Relaxed structures from a DFT study of the gas-phase abstraction Ru(acac)2(CO)2 + H → Ru(CH3C(O)CHC(CH2)O)(acac)(CO)2 + H2; acac: acetylacetonate

They can include metastable forms and fragments. Learned potentials proposed many of the starting structures.

A free molecule (12 C, 14 H, 6 O and 1 Ru atoms, singlet), relaxed in ωB97X-D3(BJ):
33
pbc="F F F"
Ru 0.27 -0.096 -1.416
C 1.8 1.837 2.151
H 1.582 2.8 2.631
H 2.877 1.768 1.938
H 1.55 1.016 2.841
C 1.032 1.641 0.864
O 1.246 0.529 0.289
C 0.173 2.66 0.415
H 0.103 3.553 1.036
C -0.601 2.645 -0.76
C -1.47 3.839 -1.079
H -1.213 4.215 -2.081
H -1.363 4.647 -0.344
H -2.521 3.512 -1.112
O -0.663 1.716 -1.625
C 1.667 -3.91 0.044
H 1.285 -4.612 0.795
H 1.774 -4.426 -0.923
H 2.669 -3.564 0.342
C 0.772 -2.706 -0.135
O 1.168 -1.897 -1.031
C -0.378 -2.586 0.667
H -0.562 -3.388 1.382
C -1.316 -1.539 0.634
C -2.506 -1.584 1.564
H -2.511 -0.672 2.18
H -3.429 -1.577 0.963
H -2.501 -2.468 2.215
O -1.277 -0.518 -0.12
C 1.706 0.417 -2.512
O 2.587 0.736 -3.164
C -0.679 -0.783 -2.884
O -1.269 -1.205 -3.765

A free molecule (12 C, 13 H, 6 O and 1 Ru atoms, doublet), relaxed in ωB97X-D3(BJ):
32
pbc="F F F"
Ru -0.286 1.268 0.576
C -2.43 -2.281 -0.503
H -2.939 -2.722 -1.361
H -2.329 -2.851 0.423
C -1.882 -0.953 -0.569
O -1.3 -0.517 0.49
C -2.036 -0.246 -1.787
H -2.554 -0.766 -2.592
C -1.61 1.069 -2.057
C -1.891 1.669 -3.415
H -2.461 0.993 -4.065
H -0.933 1.918 -3.897
H -2.447 2.61 -3.285
O -0.996 1.844 -1.261
C 2.801 -1.3 -1.05
H 3.464 -2.049 -0.597
H 3.404 -0.549 -1.582
H 2.152 -1.786 -1.795
C 1.93 -0.601 -0.032
O 1.139 0.263 -0.522
C 2.054 -0.941 1.327
H 2.784 -1.71 1.577
C 1.338 -0.379 2.399
C 1.619 -0.864 3.802
H 2.41 -1.625 3.834
H 1.907 -0.008 4.43
H 0.692 -1.283 4.223
O 0.45 0.528 2.337
C -1.698 2.107 1.491
O -2.565 2.6 2.044
C 0.778 2.815 0.681
O 1.436 3.745 0.737

The reactants' complex (12 C, 15 H, 6 O and 1 Ru atoms, doublet), relaxed in ωB97X-D3(BJ):
34
pbc="F F F"
Ru -0.031 1.243 0.399
C 2.488 -0.363 3.514
H 1.671 -0.726 4.157
H 3.305 -1.096 3.516
H 2.844 0.587 3.941
C 1.939 -0.109 2.13
O 1.022 0.77 2.091
C 2.468 -0.831 1.043
H 3.261 -1.543 1.27
C 2.078 -0.722 -0.303
C 2.768 -1.575 -1.342
H 2.013 -2.189 -1.855
H 3.54 -2.226 -0.91
H 3.224 -0.918 -2.099
O 1.176 0.043 -0.765
C -2.428 -2.37 0.443
H -2.937 -2.227 1.408
H -3.128 -2.812 -0.278
H -1.591 -3.063 0.616
C -1.874 -1.043 -0.021
O -1.047 -0.509 0.781
C -2.295 -0.517 -1.256
H -3.011 -1.11 -1.824
C -1.886 0.7 -1.831
C -2.444 1.099 -3.177
H -3.183 0.382 -3.557
H -1.612 1.181 -3.893
H -2.905 2.095 -3.095
O -1.073 1.544 -1.339
C 1.027 2.757 0.056
O 1.683 3.665 -0.16
C -1.25 2.252 1.411
O -2 2.849 2.03
H -1.811 4.78 -1.1
